Relaxed structures from a DFT study of a neutral Si atom on Ga's site in clean GaN(10-10), strained by −3.0% in its plane

They can include metastable forms and reference structures, such as a clean host or a free molecule. Learned potentials proposed many of the starting structures, and made any amorphous part.

A slab (Ga79H16N80Si, net moment 1 μB), relaxed in r2SCAN+rVV10 with the first 48 atoms held:
176
Lattice="12.3264 0 0 0 10.0378 0 0 0 27.5" pbc="T T F"
H 0 4.526 6
H 3.082 4.526 6
H 6.163 4.526 6
H 9.245 4.526 6
H 0 9.545 6
H 3.082 9.545 6
H 6.163 9.545 6
H 9.245 9.545 6
H 0 2.208 6.532
H 3.082 2.208 6.532
H 6.163 2.208 6.532
H 9.245 2.208 6.532
H 0 7.226 6.532
H 3.082 7.226 6.532
H 6.163 7.226 6.532
H 9.245 7.226 6.532
Ga 0 0 7.491
Ga 3.082 0 7.491
Ga 6.163 0 7.491
Ga 9.245 0 7.491
N 0 1.891 7.491
N 3.082 1.891 7.491
N 6.163 1.891 7.491
N 9.245 1.891 7.491
Ga 0 5.019 7.491
Ga 3.082 5.019 7.491
Ga 6.163 5.019 7.491
Ga 9.245 5.019 7.491
N 0 6.91 7.491
N 3.082 6.91 7.491
N 6.163 6.91 7.491
N 9.245 6.91 7.491
Ga 1.541 2.509 8.427
Ga 4.622 2.509 8.427
Ga 7.704 2.509 8.427
Ga 10.786 2.509 8.427
N 1.541 4.4 8.427
N 4.622 4.4 8.427
N 7.704 4.4 8.427
N 10.786 4.4 8.427
Ga 1.541 7.528 8.427
Ga 4.622 7.528 8.427
Ga 7.704 7.528 8.427
Ga 10.786 7.528 8.427
N 1.541 9.419 8.427
N 4.622 9.419 8.427
N 7.704 9.419 8.427
N 10.786 9.419 8.427
N 1.544 1.88 10.243
N 4.622 1.883 10.243
N 7.701 1.88 10.243
N 10.786 1.881 10.242
N 1.543 6.902 10.243
N 4.622 6.9 10.241
N 7.701 6.902 10.243
N 10.786 6.9 10.24
Ga 1.541 4.979 10.265
Ga 4.622 4.978 10.264
Ga 7.704 4.979 10.265
Ga 10.786 4.978 10.264
Ga 1.546 9.997 10.271
Ga 4.622 10 10.267
Ga 7.699 9.997 10.271
Ga 10.786 9.999 10.264
Ga 0 2.475 11.225
Ga 3.082 2.478 11.225
Ga 6.163 2.478 11.225
Ga 9.244 2.475 11.225
N 0 4.39 11.241
N 3.082 4.393 11.247
N 6.163 4.393 11.247
N 9.245 4.39 11.241
Ga -0.001 7.495 11.22
Ga 3.084 7.493 11.223
Ga 6.161 7.493 11.223
Ga 9.246 7.495 11.22
N 0.001 9.411 11.244
N 9.243 9.411 11.244
N 3.093 9.41 11.268
N 6.151 9.41 11.268
N -0.001 6.896 13.047
N 9.246 6.896 13.047
N 0.003 1.88 13.057
N 3.082 1.874 13.057
N 6.162 1.874 13.057
N 9.242 1.88 13.057
Ga 3.086 4.98 13.084
Ga 6.159 4.98 13.084
Ga 9.247 4.979 13.077
Ga 12.324 4.979 13.077
N 3.092 6.907 13.057
N 6.152 6.907 13.057
Ga 3.077 10.004 13.101
Ga 6.168 10.004 13.101
Ga 9.247 10.002 13.08
Ga 12.324 10.002 13.08
Ga 1.542 2.482 14.032
Ga 4.622 2.457 14.027
Ga 7.703 2.482 14.032
Ga 10.786 2.475 14.03
N 1.541 4.395 14.044
N 7.704 4.395 14.044
N 10.786 4.388 14.047
Ga 1.536 7.489 14.018
Ga 4.622 7.497 14.037
Ga 7.709 7.489 14.018
Ga 10.786 7.496 14.018
N 1.539 9.403 14.047
N 7.705 9.403 14.047
N 4.622 4.363 14.05
N 10.786 9.409 14.05
N 4.622 9.45 14.192
N 4.622 6.866 15.841
N 10.786 6.894 15.85
N 4.622 1.72 15.852
N 1.555 1.874 15.862
N 7.69 1.874 15.862
N 10.786 1.873 15.865
Ga 1.549 4.965 15.901
Ga 4.622 4.954 15.897
Ga 7.696 4.965 15.901
Ga 10.786 4.971 15.9
N 1.549 6.897 15.85
N 7.696 6.897 15.85
Ga 1.557 10.002 15.89
Si 4.622 9.998 15.898
Ga 7.688 10.002 15.889
Ga 10.786 9.991 15.904
Ga 0.009 2.488 16.805
Ga 9.236 2.488 16.805
N 3.09 4.352 16.831
N 6.155 4.352 16.831
Ga 0.002 7.502 16.791
Ga 3.097 7.515 16.771
Ga 6.148 7.515 16.771
Ga 9.243 7.502 16.791
N 3.207 9.452 16.753
N 6.038 9.452 16.752
Ga 3.103 2.45 16.852
Ga 6.142 2.45 16.851
N 0.002 4.395 16.855
N 9.243 4.395 16.855
N 0.022 9.412 16.854
N 9.223 9.412 16.854
N 3.067 6.854 18.602
N 6.178 6.854 18.602
N 0.007 1.861 18.679
N 3.127 1.871 18.692
N 6.118 1.871 18.692
N 9.238 1.861 18.679
N 9.251 6.87 18.658
N 12.32 6.87 18.658
Ga 3.099 4.927 18.757
Ga 6.146 4.927 18.757
Ga 0.003 4.96 18.786
Ga 9.242 4.96 18.786
Ga 0.005 9.994 18.783
Ga 9.24 9.994 18.783
Ga 3.12 10.025 18.855
Ga 6.125 10.025 18.855
Ga 1.574 2.622 19.414
Ga 7.671 2.622 19.415
Ga 10.786 2.631 19.408
Ga 1.551 7.629 19.368
Ga 4.622 7.552 19.377
Ga 7.694 7.629 19.368
Ga 10.786 7.648 19.396
N 1.553 9.408 19.639
N 7.692 9.408 19.639
N 1.545 4.41 19.666
N 7.699 4.409 19.666
N 10.786 4.411 19.685
N 4.622 4.455 19.667
N 4.622 9.327 19.679
N 10.786 9.429 19.672
Ga 4.623 2.587 19.851

A slab (Ga79H16N80Si, net moment 1 μB), relaxed in r2SCAN+rVV10 with the first 48 atoms held:
176
Lattice="12.3264 0 0 0 10.0378 0 0 0 27.5" pbc="T T F"
H 0 4.526 6
H 3.082 4.526 6
H 6.163 4.526 6
H 9.245 4.526 6
H 0 9.545 6
H 3.082 9.545 6
H 6.163 9.545 6
H 9.245 9.545 6
H 0 2.208 6.532
H 3.082 2.208 6.532
H 6.163 2.208 6.532
H 9.245 2.208 6.532
H 0 7.226 6.532
H 3.082 7.226 6.532
H 6.163 7.226 6.532
H 9.245 7.226 6.532
Ga 0 0 7.491
Ga 3.082 0 7.491
Ga 6.163 0 7.491
Ga 9.245 0 7.491
N 0 1.891 7.491
N 3.082 1.891 7.491
N 6.163 1.891 7.491
N 9.245 1.891 7.491
Ga 0 5.019 7.491
Ga 3.082 5.019 7.491
Ga 6.163 5.019 7.491
Ga 9.245 5.019 7.491
N 0 6.91 7.491
N 3.082 6.91 7.491
N 6.163 6.91 7.491
N 9.245 6.91 7.491
Ga 1.541 2.509 8.427
Ga 4.622 2.509 8.427
Ga 7.704 2.509 8.427
Ga 10.786 2.509 8.427
N 1.541 4.4 8.427
N 4.622 4.4 8.427
N 7.704 4.4 8.427
N 10.786 4.4 8.427
Ga 1.541 7.528 8.427
Ga 4.622 7.528 8.427
Ga 7.704 7.528 8.427
Ga 10.786 7.528 8.427
N 1.541 9.419 8.427
N 4.622 9.419 8.427
N 7.704 9.419 8.427
N 10.786 9.419 8.427
N 1.541 1.873 10.24
N 4.622 1.873 10.24
N 7.703 1.881 10.239
N 10.787 1.881 10.239
N 1.553 6.911 10.245
N 4.61 6.911 10.245
N 7.704 6.898 10.238
N 10.786 6.898 10.238
Ga 1.545 4.979 10.267
Ga 4.618 4.979 10.267
Ga 7.707 4.977 10.265
Ga 10.783 4.977 10.265
Ga 1.534 9.998 10.273
Ga 4.63 9.998 10.273
Ga 7.709 9.998 10.263
Ga 10.781 9.998 10.263
Ga 3.082 2.454 11.217
Ga 6.167 2.482 11.221
Ga 9.245 2.474 11.226
Ga 12.322 2.482 11.221
N 0.003 4.396 11.239
N 3.082 4.363 11.247
N 6.16 4.396 11.239
N 9.245 4.388 11.242
Ga 3.082 7.494 11.242
Ga 6.168 7.486 11.222
Ga 9.245 7.492 11.224
Ga 12.322 7.486 11.222
N 0.001 9.401 11.232
N 6.162 9.401 11.232
N 9.245 9.408 11.242
N 3.082 9.452 11.383
N 3.082 1.725 13.043
N 0.003 1.873 13.042
N 6.16 1.873 13.042
N 9.245 1.871 13.048
N 3.082 6.875 13.043
N 9.245 6.896 13.048
Ga 0.004 4.977 13.085
Ga 3.082 4.967 13.08
Ga 6.159 4.977 13.085
Ga 9.245 4.978 13.084
N 0.011 6.902 13.051
N 6.152 6.902 13.051
Ga 0.007 10.001 13.061
Si 3.082 10.004 13.076
Ga 6.156 10.001 13.061
Ga 9.245 9.993 13.085
N 1.665 9.447 13.943
N 4.498 9.447 13.943
Ga 1.535 2.453 14.029
Ga 4.628 2.453 14.029
Ga 7.706 2.473 14.027
Ga 10.784 2.473 14.027
N 1.55 4.359 14.033
N 4.613 4.359 14.033
N 7.7 4.386 14.041
N 10.789 4.386 14.041
Ga 1.555 7.49 14.013
Ga 4.608 7.49 14.014
Ga 7.703 7.485 14.03
Ga 10.786 7.485 14.03
N 7.68 9.402 14.036
N 10.809 9.402 14.035
N 1.545 1.86 15.843
N 4.618 1.86 15.843
N 7.702 1.866 15.848
N 10.788 1.866 15.848
N 1.543 6.893 15.828
N 4.62 6.893 15.828
N 7.705 6.882 15.85
N 10.785 6.882 15.849
Ga 1.542 4.965 15.898
Ga 4.621 4.965 15.899
Ga 7.705 4.963 15.908
Ga 10.785 4.963 15.908
Ga 1.558 9.989 15.9
Ga 4.605 9.989 15.9
Ga 7.703 9.987 15.902
Ga 10.787 9.987 15.902
Ga 0.002 2.478 16.808
Ga 3.081 2.483 16.813
Ga 6.162 2.478 16.807
Ga 9.245 2.476 16.808
Ga 0.001 7.489 16.804
Ga 3.081 7.485 16.809
Ga 6.162 7.489 16.803
Ga 9.245 7.492 16.809
N 0.015 9.397 16.823
N 3.082 9.391 16.844
N 6.148 9.397 16.823
N 9.245 9.4 16.845
N 0.006 4.383 16.851
N 3.082 4.388 16.851
N 6.158 4.384 16.851
N 9.245 4.381 16.858
N 0.004 1.838 18.658
N 3.081 1.839 18.659
N 6.159 1.839 18.659
N 9.245 1.84 18.665
N 0.004 6.857 18.657
N 3.081 6.855 18.659
N 6.16 6.857 18.658
N 9.245 6.856 18.667
Ga 0.003 4.948 18.795
Ga 3.081 4.947 18.799
Ga 6.16 4.948 18.795
Ga 9.245 4.948 18.797
Ga 0.007 9.969 18.782
Ga 3.081 9.97 18.797
Ga 6.157 9.969 18.782
Ga 9.245 9.97 18.785
Ga 7.701 2.596 19.435
Ga 10.79 2.594 19.44
Ga 7.701 7.614 19.436
Ga 10.79 7.612 19.438
Ga 1.542 2.588 19.464
Ga 4.619 2.59 19.459
Ga 1.542 7.606 19.459
Ga 4.62 7.608 19.451
N 1.541 4.385 19.687
N 4.622 4.386 19.686
N 7.702 4.387 19.683
N 10.788 4.386 19.684
N 1.541 9.404 19.676
N 4.623 9.404 19.676
N 7.7 9.407 19.663
N 10.79 9.406 19.663

A slab (Ga79H16N80Si, net moment 1 μB), relaxed in r2SCAN+rVV10 with the first 48 atoms held:
176
Lattice="12.3264 0 0 0 10.0378 0 0 0 27.5" pbc="T T F"
H 0 4.526 6
H 3.082 4.526 6
H 6.163 4.526 6
H 9.245 4.526 6
H 0 9.545 6
H 3.082 9.545 6
H 6.163 9.545 6
H 9.245 9.545 6
H 0 2.208 6.532
H 3.082 2.208 6.532
H 6.163 2.208 6.532
H 9.245 2.208 6.532
H 0 7.226 6.532
H 3.082 7.226 6.532
H 6.163 7.226 6.532
H 9.245 7.226 6.532
Ga 0 0 7.491
Ga 3.082 0 7.491
Ga 6.163 0 7.491
Ga 9.245 0 7.491
N 0 1.891 7.491
N 3.082 1.891 7.491
N 6.163 1.891 7.491
N 9.245 1.891 7.491
Ga 0 5.019 7.491
Ga 3.082 5.019 7.491
Ga 6.163 5.019 7.491
Ga 9.245 5.019 7.491
N 0 6.91 7.491
N 3.082 6.91 7.491
N 6.163 6.91 7.491
N 9.245 6.91 7.491
Ga 1.541 2.509 8.427
Ga 4.622 2.509 8.427
Ga 7.704 2.509 8.427
Ga 10.786 2.509 8.427
N 1.541 4.4 8.427
N 4.622 4.4 8.427
N 7.704 4.4 8.427
N 10.786 4.4 8.427
Ga 1.541 7.528 8.427
Ga 4.622 7.528 8.427
Ga 7.704 7.528 8.427
Ga 10.786 7.528 8.427
N 1.541 9.419 8.427
N 4.622 9.419 8.427
N 7.704 9.419 8.427
N 10.786 9.419 8.427
N 1.541 1.873 10.24
N 4.622 1.873 10.239
N 7.703 1.88 10.238
N 10.787 1.881 10.238
N 1.553 6.911 10.246
N 4.61 6.911 10.245
N 7.704 6.898 10.238
N 10.786 6.899 10.239
Ga 1.545 4.979 10.267
Ga 4.618 4.979 10.267
Ga 7.707 4.978 10.265
Ga 10.783 4.978 10.265
Ga 1.534 9.997 10.272
Ga 4.63 9.997 10.272
Ga 7.708 9.998 10.263
Ga 10.781 9.998 10.262
Ga 3.082 2.455 11.216
Ga 6.167 2.482 11.219
Ga 9.245 2.475 11.224
Ga 12.322 2.483 11.219
N 0.003 4.397 11.24
N 3.081 4.363 11.247
N 6.16 4.396 11.239
N 9.245 4.389 11.242
Ga 3.082 7.494 11.243
Ga 6.168 7.485 11.224
Ga 9.244 7.492 11.227
Ga 12.322 7.486 11.225
N 0.001 9.401 11.23
N 6.162 9.401 11.23
N 9.245 9.407 11.24
N 3.081 9.451 11.381
N 3.081 1.724 13.04
N 0.003 1.873 13.039
N 6.16 1.871 13.039
N 9.246 1.871 13.045
N 3.082 6.875 13.044
Ga 0.005 4.979 13.086
Ga 3.083 4.968 13.081
Ga 6.158 4.977 13.086
Ga 9.243 4.98 13.085
N 0.013 6.904 13.055
N 6.151 6.902 13.051
N 9.243 6.898 13.052
Ga 0.008 10 13.058
Si 3.082 10.003 13.073
Ga 6.156 9.999 13.058
Ga 9.245 9.992 13.082
N 1.664 9.446 13.937
N 4.498 9.446 13.936
Ga 1.535 2.454 14.023
Ga 4.629 2.453 14.023
Ga 7.706 2.474 14.021
Ga 10.784 2.474 14.021
N 1.55 4.36 14.034
N 4.613 4.357 14.033
N 7.7 4.387 14.042
N 10.789 4.387 14.041
Ga 1.559 7.489 14.021
Ga 4.609 7.489 14.019
Ga 7.699 7.484 14.038
Ga 10.786 7.485 14.032
N 7.682 9.401 14.028
N 10.81 9.402 14.032
N 1.542 1.857 15.834
N 4.618 1.856 15.835
N 7.704 1.863 15.838
N 10.787 1.866 15.841
N 1.553 6.897 15.836
N 4.62 6.889 15.826
Ga 1.55 4.972 15.902
Ga 4.621 4.965 15.903
Ga 7.697 4.969 15.912
Ga 10.784 4.966 15.907
N 7.693 6.885 15.857
N 10.785 6.885 15.855
Ga 1.561 9.983 15.893
Ga 4.606 9.982 15.895
Ga 7.699 9.981 15.895
Ga 10.786 9.985 15.896
Ga 0.001 2.481 16.789
Ga 3.081 2.486 16.794
Ga 6.164 2.481 16.79
Ga 9.242 2.479 16.791
N 0.006 4.386 16.849
Ga 0.009 7.49 16.798
Ga 3.107 7.478 16.845
Ga 6.138 7.48 16.842
Ga 9.234 7.492 16.805
N 0.013 9.398 16.816
N 3.08 9.385 16.825
N 6.15 9.39 16.803
N 9.246 9.4 16.837
N 3.082 4.387 16.856
N 6.157 4.383 16.856
N 9.244 4.383 16.856
N 0 1.841 18.645
N 3.067 1.818 18.627
N 6.176 1.815 18.626
N 9.245 1.841 18.651
N 0.007 6.864 18.664
N 3.119 6.87 18.675
N 6.121 6.872 18.675
N 9.24 6.862 18.672
Ga 0.008 4.957 18.793
Ga 3.1 4.975 18.825
Ga 6.144 4.975 18.821
Ga 9.238 4.955 18.796
Ga 3.1 9.939 18.778
Ga 6.14 9.936 18.764
Ga 0.011 9.971 18.771
Ga 9.237 9.97 18.775
Ga 4.623 2.549 19.383
Ga 1.551 2.608 19.386
Ga 7.692 2.606 19.385
Ga 10.786 2.612 19.389
Ga 1.577 7.619 19.407
Ga 7.666 7.616 19.407
Ga 10.786 7.636 19.392
N 7.701 9.405 19.647
N 4.622 4.323 19.675
N 1.543 4.383 19.682
N 7.7 4.382 19.68
N 10.788 4.39 19.676
N 1.539 9.406 19.66
N 4.623 9.423 19.655
N 10.79 9.419 19.653
Ga 4.621 7.556 19.827
